Relaxed structures from a DFT study of Ge on Ta's site at the 1/2⟨111⟩ screw dislocation in Ta (Im-3m)

They can include metastable forms and reference structures, such as a clean host or a free molecule. Learned potentials proposed many of the starting structures, and made any amorphous part.

The defect in the dipole's cell (GeTa404), relaxed in PBEsol with the first 222 atoms held:
405
Lattice="20.1175 -20.9409 1.3583 20.1175 20.9409 -1.3583 0 0 8.5265" pbc="T T T"
Ta 11.43 10.471 -0.601
Ta 15.443 8.143 -0.408
Ta 23.479 8.151 -0.363
Ta 23.48 12.792 -0.355
Ta 19.458 5.823 -0.274
Ta 19.456 10.471 -0.34
Ta 19.476 1.164 -0.065
Ta 6.075 5.815 -0.018
Ta 15.485 -1.178 0.117
Ta 10.098 3.543 0.249
Ta 4.705 -1.177 0.336
Ta 10.095 8.146 0.263
Ta 11.452 -3.509 0.509
Ta 14.115 5.815 0.529
Ta 14.104 10.471 0.475
Ta 26.17 12.791 0.496
Ta 11.443 -8.153 0.598
Ta 18.118 8.146 0.607
Ta 22.138 10.472 0.596
Ta 8.746 1.156 0.714
Ta 4.737 3.485 0.741
Ta 22.137 5.828 0.661
Ta 22.138 15.115 0.682
Ta 18.129 3.491 0.756
Ta 7.401 -5.836 0.891
Ta 14.124 1.143 0.868
Ta 18.154 -1.172 1.024
Ta 22.176 -3.49 1.143
Ta 8.749 5.826 1.104
Ta 18.168 -5.827 1.238
Ta 3.366 -3.504 1.169
Ta 7.351 -1.213 1.179
Ta 22.187 -12.796 1.279
Ta 22.187 -8.145 1.292
Ta 14.141 -3.52 1.258
Ta 26.201 -10.47 1.424
Ta 14.135 -8.151 1.41
Ta 12.771 8.145 1.365
Ta 12.771 3.489 1.484
Ta 16.779 10.472 1.513
Ta 24.824 10.471 1.48
Ta 10.095 -5.832 1.634
Ta 10.096 -1.192 1.639
Ta 16.785 5.818 1.579
Ta 20.797 8.15 1.568
Ta 20.796 12.794 1.581
Ta 24.825 15.109 1.56
Ta 20.803 3.499 1.711
Ta 16.803 1.158 1.829
Ta 7.421 3.49 1.853
Ta 6.049 -3.521 2.023
Ta 20.829 -1.164 1.964
Ta 16.823 -3.507 2.117
Ta 12.84 -1.213 2.105
Ta 20.849 -10.471 2.239
Ta 20.847 -5.822 2.173
Ta 11.442 5.825 2.249
Ta 11.43 10.471 2.241
Ta 24.862 -12.799 2.291
Ta 16.826 -8.151 2.261
Ta 24.862 -8.143 2.306
Ta 12.789 -5.837 2.379
Ta 6.066 1.143 2.444
Ta 15.443 8.143 2.435
Ta 28.875 -10.47 2.5
Ta 23.479 8.151 2.48
Ta 19.456 10.471 2.502
Ta 23.48 12.792 2.488
Ta 11.444 1.152 2.59
Ta 15.453 3.483 2.594
Ta 19.458 5.823 2.568
Ta 8.746 -8.153 2.663
Ta 8.739 -3.509 2.764
Ta 19.476 1.164 2.777
Ta 6.075 5.815 2.825
Ta 19.502 -3.498 3.03
Ta 15.485 -1.178 2.959
Ta 23.519 -15.124 3.134
Ta 10.098 3.543 3.091
Ta 10.095 8.146 3.105
Ta 23.526 -10.471 3.228
Ta 19.508 -8.149 3.173
Ta 15.482 -5.833 3.197
Ta 23.52 -5.817 3.162
Ta 4.705 -1.177 3.178
Ta 14.104 10.471 3.317
Ta 26.17 12.791 3.339
Ta 27.534 -12.796 3.361
Ta 11.443 -8.153 3.44
Ta 11.452 -3.509 3.352
Ta 14.115 5.815 3.371
Ta 18.118 8.146 3.449
Ta 22.138 10.472 3.438
Ta 22.137 5.828 3.503
Ta 22.138 15.115 3.524
Ta 8.746 1.156 3.556
Ta 4.737 3.485 3.583
Ta 18.129 3.491 3.598
Ta 7.401 -5.836 3.733
Ta 14.124 1.143 3.71
Ta 18.154 -1.172 3.866
Ta 8.749 5.826 3.946
Ta 3.366 -3.504 4.011
Ta 22.176 -3.49 3.985
Ta 7.351 -1.213 4.021
Ta 22.187 -12.796 4.121
Ta 22.187 -8.145 4.134
Ta 18.168 -5.827 4.08
Ta 14.141 -3.52 4.1
Ta 12.771 8.145 4.207
Ta 26.201 -10.47 4.266
Ta 14.135 -8.151 4.252
Ta 12.771 3.489 4.326
Ta 24.824 10.471 4.322
Ta 16.785 5.818 4.422
Ta 20.797 8.15 4.41
Ta 16.779 10.472 4.355
Ta 20.796 12.794 4.423
Ta 24.825 15.109 4.402
Ta 10.095 -5.832 4.476
Ta 10.096 -1.192 4.481
Ta 20.803 3.499 4.553
Ta 16.803 1.158 4.671
Ta 7.421 3.49 4.695
Ta 20.829 -1.164 4.806
Ta 6.049 -3.521 4.865
Ta 12.84 -1.213 4.947
Ta 20.846 -5.822 5.015
Ta 16.823 -3.507 4.959
Ta 24.862 -12.799 5.134
Ta 20.849 -10.471 5.081
Ta 16.826 -8.151 5.103
Ta 24.862 -8.143 5.149
Ta 11.441 5.825 5.091
Ta 11.43 10.471 5.083
Ta 12.789 -5.837 5.221
Ta 28.875 -10.47 5.342
Ta 6.066 1.143 5.286
Ta 15.443 8.143 5.277
Ta 23.479 8.151 5.322
Ta 19.456 10.471 5.344
Ta 23.48 12.792 5.33
Ta 11.444 1.152 5.432
Ta 15.453 3.483 5.436
Ta 19.458 5.823 5.41
Ta 8.746 -8.153 5.505
Ta 8.739 -3.509 5.606
Ta 19.476 1.164 5.619
Ta 6.075 5.815 5.667
Ta 15.485 -1.178 5.801
Ta 19.502 -3.498 5.872
Ta 10.098 3.543 5.934
Ta 10.094 8.146 5.947
Ta 23.519 -15.124 5.976
Ta 19.508 -8.149 6.015
Ta 15.482 -5.833 6.039
Ta 23.52 -5.817 6.004
Ta 4.705 -1.177 6.02
Ta 23.526 -10.471 6.07
Ta 27.534 -12.796 6.204
Ta 11.452 -3.509 6.194
Ta 14.115 5.815 6.213
Ta 14.104 10.471 6.159
Ta 26.17 12.791 6.181
Ta 11.443 -8.153 6.282
Ta 22.137 5.828 6.345
Ta 18.118 8.146 6.291
Ta 22.138 10.472 6.28
Ta 8.746 1.156 6.398
Ta 4.736 3.485 6.425
Ta 18.129 3.491 6.441
Ta 22.138 15.115 6.365
Ta 7.401 -5.836 6.575
Ta 14.124 1.143 6.553
Ta 18.154 -1.172 6.708
Ta 22.176 -3.49 6.827
Ta 8.749 5.826 6.788
Ta 18.168 -5.827 6.922
Ta 3.366 -3.504 6.854
Ta 14.141 -3.52 6.942
Ta 7.351 -1.213 6.863
Ta 22.187 -12.796 6.963
Ta 22.187 -8.145 6.976
Ta 12.771 8.145 7.049
Ta 26.201 -10.47 7.108
Ta 14.135 -8.151 7.094
Ta 12.771 3.489 7.168
Ta 16.779 10.472 7.197
Ta 24.824 10.471 7.163
Ta 24.825 15.109 7.244
Ta 10.095 -5.832 7.318
Ta 10.096 -1.192 7.323
Ta 16.785 5.818 7.263
Ta 20.797 8.15 7.252
Ta 20.796 12.794 7.264
Ta 20.803 3.499 7.395
Ta 16.803 1.158 7.513
Ta 7.421 3.49 7.536
Ta 20.829 -1.164 7.649
Ta 6.049 -3.521 7.707
Ta 16.823 -3.507 7.802
Ta 12.839 -1.213 7.789
Ta 20.849 -10.471 7.924
Ta 16.826 -8.151 7.946
Ta 20.847 -5.822 7.858
Ta 11.442 5.825 7.933
Ta 24.862 -12.799 7.976
Ta 24.862 -8.143 7.991
Ta 12.789 -5.837 8.063
Ta 6.066 1.143 8.128
Ta 28.875 -10.47 8.185
Ta 8.746 -8.153 8.347
Ta 11.444 1.152 8.274
Ta 15.453 3.483 8.277
Ta 8.739 -3.509 8.448
Ta 19.502 -3.498 8.715
Ta 23.519 -15.124 8.819
Ta 23.52 -5.817 8.846
Ta 23.526 -10.471 8.913
Ta 19.508 -8.149 8.858
Ta 15.482 -5.833 8.882
Ta 27.534 -12.796 9.046
Ta 20.801 17.443 -1.099
Ta 27.519 10.468 -0.529
Ta 15.443 12.805 -0.398
Ta 19.456 15.124 -0.253
Ta 23.486 3.507 -0.214
Ta 34.312 3.56 -0.131
Ta 19.481 19.775 -0.014
Ta 30.234 5.799 0.291
Ta 27.545 -3.479 0.414
Ta 36.911 -1.134 0.394
Ta 30.281 1.214 0.382
Ta 27.535 -8.142 0.533
Ta 26.175 8.149 0.494
Ta 18.117 12.8 0.618
Ge 33.072 1.278 0.715
Ta 26.178 3.518 0.652
Ta 31.56 -5.813 0.783
Ta 18.114 17.464 0.785
Ta 22.153 1.172 0.876
Ta 26.194 -1.138 1.03
Ta 32.922 5.815 1.025
Ta 35.551 -3.447 1.132
Ta 31.613 -1.1 1.066
Ta 18.171 -15.11 1.218
Ta 18.167 -10.47 1.304
Ta 28.872 8.146 1.306
Ta 14.134 -12.786 1.407
Ta 26.195 -5.811 1.368
Ta 28.865 3.501 1.429
Ta 12.772 12.801 1.372
Ta 3.387 1.159 1.488
Ta 24.826 5.833 1.549
Ta 10.096 -10.475 1.632
Ta 30.214 -8.141 1.632
Ta 30.223 -3.515 1.643
Ta 35.664 1.205 1.572
Ta 16.783 15.133 1.598
Ta 20.799 17.443 1.744
Ta 24.822 1.179 1.789
Ta 20.832 -19.78 1.9
Ta 34.232 -5.799 1.902
Ta 31.565 3.464 2.05
Ta 16.841 -17.426 2.088
Ta 20.847 -15.119 2.147
Ta 24.856 -3.484 2.146
Ta 28.897 -1.142 2.135
Ta 31.561 8.141 2.088
Ta 34.219 -1.086 2.238
Ta 16.824 -12.788 2.261
Ta 2.035 -1.174 2.277
Ta 27.519 10.469 2.312
Ta 12.788 -10.474 2.434
Ta 27.525 5.833 2.372
Ta 15.443 12.803 2.444
Ta 28.872 -5.815 2.482
Ta 38.3 1.171 2.468
Ta 27.442 1.206 2.643
Ta 23.482 3.51 2.627
Ta 19.455 15.123 2.59
Ta 34.275 3.521 2.725
Ta 32.897 -3.469 2.846
Ta 19.47 19.773 2.828
Ta 23.503 -1.16 2.913
Ta 19.507 -17.441 2.993
Ta 30.212 5.826 3.138
Ta 15.48 -15.11 3.182
Ta 19.51 -12.793 3.163
Ta 27.54 -3.484 3.249
Ta 36.889 -1.14 3.226
Ta 15.478 -10.469 3.264
Ta 30.095 1.189 3.257
Ta 26.172 8.151 3.335
Ta 27.537 -8.142 3.374
Ta 32.889 1.211 3.499
Ta 26.161 3.525 3.497
Ta 18.118 12.798 3.46
Ta 31.56 -5.822 3.622
Ta 18.115 17.46 3.627
Ta 22.152 1.172 3.718
Ta 22.177 -17.45 3.943
Ta 31.526 -1.179 3.905
Ta 26.173 -1.148 3.875
Ta 32.904 5.808 3.865
Ta 35.56 -3.478 3.978
Ta 18.166 -15.114 4.06
Ta 18.166 -10.473 4.146
Ta 26.191 -5.818 4.208
Ta 28.866 8.15 4.151
Ta 12.771 12.794 4.214
Ta 14.131 -12.795 4.251
Ta 3.386 1.159 4.33
Ta 28.843 3.525 4.277
Ta 35.57 1.182 4.393
Ta 24.821 5.835 4.392
Ta 16.785 15.13 4.441
Ta 10.094 -10.473 4.474
Ta 30.213 -8.147 4.472
Ta 30.208 -3.543 4.479
Ta 24.816 1.182 4.635
Ta 20.797 17.444 4.584
Ta 20.83 -19.781 4.749
Ta 34.231 -5.812 4.745
Ta 16.82 -17.443 4.935
Ta 31.553 3.47 4.883
Ta 31.56 8.138 4.931
Ta 20.845 -15.12 4.99
Ta 24.851 -3.484 4.989
Ta 28.84 -1.163 4.99
Ta 16.82 -12.791 5.099
Ta 2.034 -1.174 5.121
Ta 34.199 -1.134 5.075
Ta 27.518 5.837 5.217
Ta 27.517 10.47 5.155
Ta 12.786 -10.477 5.277
Ta 28.864 -5.829 5.322
Ta 38.27 1.168 5.298
Ta 15.443 12.802 5.287
Ta 19.457 15.122 5.433
Ta 27.464 1.212 5.488
Ta 23.48 3.51 5.471
Ta 34.245 3.493 5.574
Ta 32.893 -3.505 5.686
Ta 19.47 19.778 5.669
Ta 19.496 -17.444 5.837
Ta 23.499 -1.156 5.757
Ta 15.477 -15.107 6.028
Ta 19.507 -12.793 6.004
Ta 30.21 5.823 5.972
Ta 15.478 -10.471 6.106
Ta 27.525 -3.493 6.095
Ta 36.894 -1.145 6.08
Ta 30.168 1.176 6.068
Ta 27.535 -8.144 6.217
Ta 26.174 8.15 6.179
Ta 26.17 3.522 6.339
Ta 18.117 12.8 6.303
Ta 31.558 -5.83 6.464
Ta 32.916 1.159 6.456
Ta 18.12 17.459 6.471
Ta 22.155 1.174 6.561
Ta 31.497 -1.251 6.718
Ta 26.186 -1.14 6.721
Ta 32.904 5.799 6.72
Ta 22.175 -17.452 6.785
Ta 35.564 -3.48 6.812
Ta 18.162 -15.118 6.9
Ta 18.167 -10.47 6.988
Ta 28.868 8.147 6.994
Ta 14.128 -12.794 7.092
Ta 26.19 -5.813 7.052
Ta 28.876 3.509 7.117
Ta 12.772 12.8 7.057
Ta 3.384 1.159 7.172
Ta 35.606 1.192 7.243
Ta 24.827 5.832 7.234
Ta 10.094 -10.475 7.317
Ta 30.213 -8.147 7.317
Ta 30.189 -3.561 7.324
Ta 16.783 15.136 7.285
Ta 24.833 1.182 7.475
Ta 20.827 -19.781 7.59
Ta 34.231 -5.806 7.59
Ta 31.603 3.461 7.72
Ta 16.814 -17.435 7.768
Ta 20.845 -15.12 7.83
Ta 24.853 -3.481 7.832
Ta 28.885 -1.125 7.844
Ta 31.561 8.133 7.774
Ta 16.822 -12.789 7.939
Ta 34.199 -1.124 7.907
Ta 2.035 -1.175 7.962
Ta 12.786 -10.476 8.118
Ta 38.269 1.172 8.143
Ta 27.531 5.831 8.06
Ta 28.865 -5.823 8.168
Ta 27.495 1.212 8.324
Ta 32.883 -3.476 8.533
Ta 23.506 -1.156 8.597
Ta 19.501 -17.444 8.678
Ta 19.51 -12.791 8.846
Ta 15.492 -15.084 8.858
Ta 15.479 -10.47 8.948
Ta 22.177 -17.45 9.627

The defect in the dipole's cell (GeTa404), relaxed in PBEsol with the first 222 atoms held:
405
Lattice="20.1175 -20.9409 1.3583 20.1175 20.9409 -1.3583 0 0 8.5265" pbc="T T T"
Ta 20.804 17.443 -1.094
Ta 27.516 10.471 -0.531
Ta 23.479 8.151 -0.363
Ta 23.48 12.792 -0.355
Ta 19.458 5.823 -0.274
Ta 19.456 10.471 -0.34
Ta 19.476 1.164 -0.065
Ta 19.476 19.778 -0.01
Ta 15.485 -1.178 0.117
Ta 10.098 3.543 0.249
Ta 4.705 -1.177 0.336
Ta 30.211 5.833 0.265
Ta 11.452 -3.509 0.509
Ta 26.17 8.152 0.489
Ta 26.17 12.791 0.496
Ta 11.443 -8.153 0.598
Ta 18.118 8.146 0.607
Ta 22.138 10.472 0.596
Ta 8.746 1.156 0.714
Ta 4.737 3.485 0.741
Ta 22.137 5.828 0.661
Ta 22.138 15.115 0.682
Ta 18.129 3.491 0.756
Ta 7.401 -5.836 0.891
Ta 14.124 1.143 0.868
Ta 18.154 -1.172 1.024
Ta 32.905 5.837 1.008
Ta 18.167 -15.114 1.217
Ta 3.366 -3.504 1.169
Ta 7.351 -1.213 1.179
Ta 18.167 -10.471 1.303
Ta 14.141 -3.52 1.258
Ta 28.863 8.154 1.301
Ta 14.135 -12.79 1.402
Ta 14.135 -8.151 1.41
Ta 3.385 1.16 1.489
Ta 12.771 3.489 1.484
Ta 24.823 5.833 1.543
Ta 24.824 10.471 1.48
Ta 10.094 -10.47 1.628
Ta 10.095 -5.832 1.634
Ta 10.096 -1.192 1.639
Ta 16.785 5.818 1.579
Ta 20.797 8.15 1.568
Ta 20.796 12.794 1.581
Ta 24.825 15.109 1.56
Ta 20.803 3.499 1.711
Ta 20.804 17.443 1.748
Ta 16.803 1.158 1.829
Ta 20.829 -19.777 1.908
Ta 7.421 3.49 1.853
Ta 6.049 -3.521 2.023
Ta 16.822 -17.436 2.087
Ta 20.845 -15.119 2.147
Ta 16.823 -3.507 2.117
Ta 12.84 -1.213 2.105
Ta 31.56 8.154 2.078
Ta 16.825 -12.791 2.253
Ta 16.826 -8.151 2.261
Ta 2.035 -1.172 2.281
Ta 27.516 10.471 2.311
Ta 12.789 -10.47 2.43
Ta 12.789 -5.837 2.379
Ta 6.066 1.143 2.444
Ta 27.517 5.838 2.362
Ta 38.271 1.172 2.46
Ta 23.479 8.151 2.48
Ta 19.456 10.471 2.502
Ta 23.48 12.792 2.488
Ta 11.444 1.152 2.59
Ta 15.453 3.483 2.594
Ta 19.458 5.823 2.568
Ta 8.746 -8.153 2.663
Ta 8.739 -3.509 2.764
Ta 19.476 1.164 2.777
Ta 19.476 19.778 2.833
Ta 19.501 -17.442 2.993
Ta 15.485 -1.178 2.959
Ta 10.098 3.543 3.091
Ta 30.211 5.833 3.107
Ta 15.48 -15.108 3.181
Ta 19.509 -12.793 3.16
Ta 15.482 -5.833 3.197
Ta 4.705 -1.177 3.178
Ta 15.481 -10.47 3.261
Ta 26.17 8.152 3.331
Ta 26.17 12.791 3.339
Ta 11.443 -8.153 3.44
Ta 11.452 -3.509 3.352
Ta 18.118 8.146 3.449
Ta 22.138 10.472 3.438
Ta 22.137 5.828 3.503
Ta 22.138 15.115 3.524
Ta 8.746 1.156 3.556
Ta 4.737 3.485 3.583
Ta 18.129 3.491 3.598
Ta 7.401 -5.836 3.733
Ta 14.124 1.143 3.71
Ta 32.905 5.837 3.85
Ta 22.175 -17.45 3.944
Ta 18.154 -1.172 3.866
Ta 3.366 -3.504 4.011
Ta 7.351 -1.213 4.021
Ta 18.167 -15.114 4.059
Ta 18.167 -10.471 4.145
Ta 14.141 -3.52 4.1
Ta 28.863 8.154 4.143
Ta 14.135 -12.79 4.245
Ta 14.135 -8.151 4.252
Ta 3.385 1.16 4.331
Ta 12.771 3.489 4.326
Ta 24.824 10.471 4.322
Ta 16.785 5.818 4.422
Ta 24.823 5.833 4.386
Ta 20.797 8.15 4.41
Ta 20.796 12.794 4.423
Ta 24.825 15.109 4.402
Ta 10.094 -10.47 4.47
Ta 10.095 -5.832 4.476
Ta 10.096 -1.192 4.481
Ta 20.803 3.499 4.553
Ta 20.804 17.443 4.59
Ta 16.803 1.158 4.671
Ta 7.421 3.49 4.695
Ta 20.829 -19.777 4.751
Ta 16.822 -17.436 4.93
Ta 6.049 -3.521 4.865
Ta 12.84 -1.213 4.947
Ta 31.56 8.154 4.92
Ta 20.845 -15.119 4.989
Ta 16.823 -3.507 4.959
Ta 16.824 -12.791 5.095
Ta 16.826 -8.151 5.103
Ta 2.035 -1.172 5.123
Ta 12.789 -5.837 5.221
Ta 27.517 5.837 5.204
Ta 27.516 10.471 5.153
Ta 12.789 -10.47 5.272
Ta 6.066 1.143 5.286
Ta 38.271 1.172 5.302
Ta 23.479 8.151 5.322
Ta 19.456 10.471 5.344
Ta 23.48 12.792 5.33
Ta 11.444 1.152 5.432
Ta 15.453 3.483 5.436
Ta 19.458 5.823 5.41
Ta 8.746 -8.153 5.505
Ta 8.739 -3.509 5.606
Ta 19.476 1.164 5.619
Ta 19.476 19.778 5.675
Ta 19.501 -17.442 5.835
Ta 15.485 -1.178 5.801
Ta 10.098 3.543 5.934
Ta 30.211 5.833 5.949
Ta 15.48 -15.108 6.023
Ta 19.509 -12.793 6.002
Ta 15.482 -5.833 6.039
Ta 4.705 -1.177 6.02
Ta 15.481 -10.47 6.103
Ta 11.452 -3.509 6.194
Ta 26.17 8.152 6.173
Ta 26.17 12.791 6.181
Ta 11.443 -8.153 6.282
Ta 22.137 5.828 6.345
Ta 18.118 8.146 6.291
Ta 22.138 10.472 6.28
Ta 8.746 1.156 6.398
Ta 4.736 3.485 6.425
Ta 18.129 3.491 6.441
Ta 22.138 15.115 6.365
Ta 7.401 -5.836 6.575
Ta 14.124 1.143 6.553
Ta 18.154 -1.172 6.708
Ta 32.905 5.837 6.692
Ta 22.175 -17.45 6.786
Ta 18.167 -15.114 6.901
Ta 3.366 -3.504 6.854
Ta 14.141 -3.52 6.942
Ta 7.351 -1.213 6.863
Ta 18.167 -10.471 6.987
Ta 28.863 8.154 6.985
Ta 14.135 -12.79 7.087
Ta 14.135 -8.151 7.094
Ta 3.385 1.16 7.173
Ta 12.771 3.489 7.168
Ta 24.823 5.833 7.227
Ta 24.824 10.471 7.163
Ta 24.825 15.109 7.244
Ta 10.094 -10.47 7.313
Ta 10.095 -5.832 7.318
Ta 10.096 -1.192 7.323
Ta 16.785 5.818 7.263
Ta 20.797 8.15 7.252
Ta 20.796 12.794 7.264
Ta 20.803 3.499 7.395
Ta 16.803 1.158 7.513
Ta 7.421 3.49 7.536
Ta 20.829 -19.777 7.593
Ta 6.049 -3.521 7.707
Ta 16.822 -17.436 7.772
Ta 20.845 -15.119 7.831
Ta 16.823 -3.507 7.802
Ta 12.839 -1.213 7.789
Ta 31.56 8.154 7.762
Ta 16.824 -12.791 7.938
Ta 16.826 -8.151 7.946
Ta 2.035 -1.172 7.965
Ta 27.517 5.838 8.046
Ta 12.789 -10.47 8.114
Ta 12.789 -5.837 8.063
Ta 6.066 1.143 8.128
Ta 38.271 1.173 8.144
Ta 8.746 -8.153 8.347
Ta 11.444 1.152 8.274
Ta 15.453 3.483 8.277
Ta 8.739 -3.509 8.448
Ta 19.501 -17.442 8.678
Ta 19.508 -12.793 8.845
Ta 15.48 -15.108 8.865
Ta 15.481 -10.47 8.946
Ta 15.482 -5.833 8.882
Ta 22.175 -17.45 9.629
Ta 11.429 10.475 -0.592
Ta 15.446 8.144 -0.403
Ta 15.44 12.801 -0.38
Ta 23.481 3.509 -0.221
Ta 19.458 15.121 -0.246
Ta 34.258 3.52 -0.124
Ta 6.074 5.814 -0.017
Ta 30.209 1.196 0.27
Ta 10.095 8.146 0.269
Ta 27.578 -3.509 0.364
Ta 36.919 -1.162 0.413
Ta 14.114 5.816 0.53
Ta 14.104 10.473 0.487
Ta 27.532 -8.184 0.551
Ta 26.164 3.521 0.637
Ta 18.118 12.797 0.624
Ta 32.959 1.213 0.72
Ta 31.559 -5.828 0.842
Ta 18.129 17.451 0.8
Ta 22.154 1.171 0.87
Ta 26.182 -1.142 1.012
Ta 22.194 -3.498 1.128
Ta 8.749 5.825 1.106
Ta 18.173 -5.827 1.236
Ta 35.564 -3.488 1.167
Ta 31.57 -1.153 1.191
Ta 22.187 -12.795 1.276
Ta 22.202 -8.138 1.284
Ta 26.245 -5.819 1.337
Ta 26.192 -10.487 1.43
Ta 28.852 3.512 1.39
Ta 12.773 8.145 1.371
Ta 12.762 12.803 1.399
Ta 16.777 10.474 1.52
Ta 35.602 1.175 1.564
Ta 16.781 15.125 1.614
Ta 30.212 -8.158 1.655
Ta 30.232 -3.516 1.694
Ta 24.823 1.175 1.774
Ta 34.237 -5.816 1.944
Ta 20.834 -1.167 1.956
Ta 31.567 3.508 1.978
Ta 24.881 -3.495 2.109
Ta 28.848 -1.145 2.113
Ta 20.853 -10.467 2.236
Ta 20.854 -5.82 2.165
Ta 24.862 -12.797 2.293
Ta 24.884 -8.133 2.29
Ta 34.239 -1.15 2.306
Ta 11.442 5.824 2.251
Ta 11.436 10.467 2.256
Ta 15.445 8.144 2.438
Ta 28.873 -10.466 2.507
Ta 28.883 -5.82 2.5
Ta 15.434 12.802 2.463
Ta 27.468 1.214 2.629
Ta 23.481 3.506 2.621
Ta 19.459 15.121 2.595
Ta 34.257 3.518 2.719
Ta 6.074 5.815 2.825
Ta 32.883 -3.5 2.92
Ta 23.506 -1.165 2.894
Ta 19.505 -3.5 3.025
Ta 23.519 -15.124 3.134
Ta 23.527 -5.815 3.148
Ta 30.206 1.195 3.111
Ta 10.092 8.147 3.111
Ta 23.527 -10.464 3.222
Ta 19.513 -8.147 3.169
Ta 27.546 -3.484 3.208
Ta 36.919 -1.162 3.256
Ta 14.106 10.477 3.329
Ta 27.537 -12.795 3.365
Ta 27.546 -8.137 3.383
Ta 14.116 5.814 3.373
Ta 26.164 3.523 3.478
Ta 18.115 12.798 3.467
Ta 32.956 1.209 3.561
Ta 18.127 17.45 3.643
Ta 31.539 -5.821 3.689
Ta 22.149 1.172 3.711
Ta 26.174 -1.138 3.851
Ta 8.749 5.825 3.948
Ta 22.186 -3.491 3.971
Ta 35.559 -3.487 4.012
Ta 31.556 -1.159 4.029
Ta 22.186 -12.794 4.12
Ta 22.198 -8.141 4.127
Ta 18.17 -5.827 4.079
Ta 26.208 -5.802 4.178
Ta 28.855 3.514 4.232
Ta 12.773 8.146 4.212
Ta 12.753 12.805 4.249
Ta 26.197 -10.473 4.264
Ta 35.6 1.174 4.406
Ta 16.777 10.473 4.361
Ta 30.199 -8.138 4.499
Ta 30.186 -3.543 4.535
Ta 16.778 15.126 4.457
Ta 24.816 1.184 4.612
Ta 34.224 -5.811 4.778
Ta 20.83 -1.165 4.798
Ta 31.569 3.507 4.821
Ta 20.854 -5.82 5.009
Ta 24.848 -3.483 4.954
Ta 28.853 -1.127 4.955
Ta 24.861 -12.798 5.132
Ta 20.852 -10.466 5.077
Ta 24.874 -8.131 5.142
Ta 34.233 -1.155 5.147
Ta 11.442 5.823 5.093
Ta 11.44 10.455 5.089
Ta 28.879 -10.466 5.35
Ta 15.444 8.143 5.282
Ta 15.434 12.804 5.304
Ta 28.838 -5.817 5.387
Ta 19.456 15.121 5.438
Ta 27.465 1.222 5.471
Ta 23.481 3.507 5.464
Ta 34.258 3.519 5.561
Ta 23.501 -1.156 5.738
Ta 6.075 5.814 5.667
Ta 32.855 -3.505 5.765
Ta 19.504 -3.499 5.869
Ta 23.52 -15.122 5.977
Ta 19.511 -8.147 6.013
Ta 23.522 -5.813 5.983
Ta 27.498 -3.425 6.026
Ta 30.204 1.196 5.954
Ta 10.093 8.143 5.954
Ta 23.529 -10.466 6.064
Ta 36.915 -1.164 6.098
Ta 27.533 -12.795 6.206
Ta 27.534 -8.162 6.223
Ta 14.115 5.814 6.215
Ta 14.108 10.471 6.171
Ta 26.165 3.524 6.322
Ta 18.116 12.797 6.309
Ta 32.953 1.205 6.403
Ta 31.51 -5.837 6.528
Ta 18.127 17.451 6.484
Ta 22.149 1.173 6.554
Ta 26.175 -1.127 6.7
Ta 22.186 -3.492 6.816
Ta 8.749 5.823 6.79
Ta 18.171 -5.827 6.921
Ta 35.553 -3.491 6.854
Ta 31.551 -1.162 6.868
Ta 22.186 -12.793 6.961
Ta 22.196 -8.141 6.968
Ta 26.222 -5.801 7.023
Ta 26.201 -10.465 7.113
Ta 28.853 3.513 7.075
Ta 12.773 8.146 7.06
Ta 12.763 12.793 7.085
Ta 35.599 1.173 7.248
Ta 16.779 10.472 7.203
Ta 30.216 -8.187 7.331
Ta 16.779 15.124 7.295
Ta 30.168 -3.565 7.363
Ta 24.818 1.179 7.457
Ta 34.201 -5.817 7.624
Ta 20.831 -1.166 7.642
Ta 31.567 3.507 7.662
Ta 24.88 -3.485 7.799
Ta 28.861 -1.14 7.8
Ta 20.851 -10.468 7.92
Ta 20.859 -5.821 7.854
Ta 11.441 5.824 7.936
Ta 24.861 -12.797 7.971
Ta 24.88 -8.139 7.981
Ta 34.236 -1.154 7.987
Ta 28.875 -10.48 8.193
Ge 28.892 -5.926 8.226
Ta 27.469 1.213 8.316
Ta 32.865 -3.498 8.6
Ta 23.508 -1.166 8.582
Ta 19.508 -3.5 8.71
Ta 23.519 -15.124 8.819
Ta 23.559 -5.815 8.825
Ta 23.526 -10.467 8.907
Ta 19.514 -8.148 8.854
Ta 27.535 -12.8 9.048
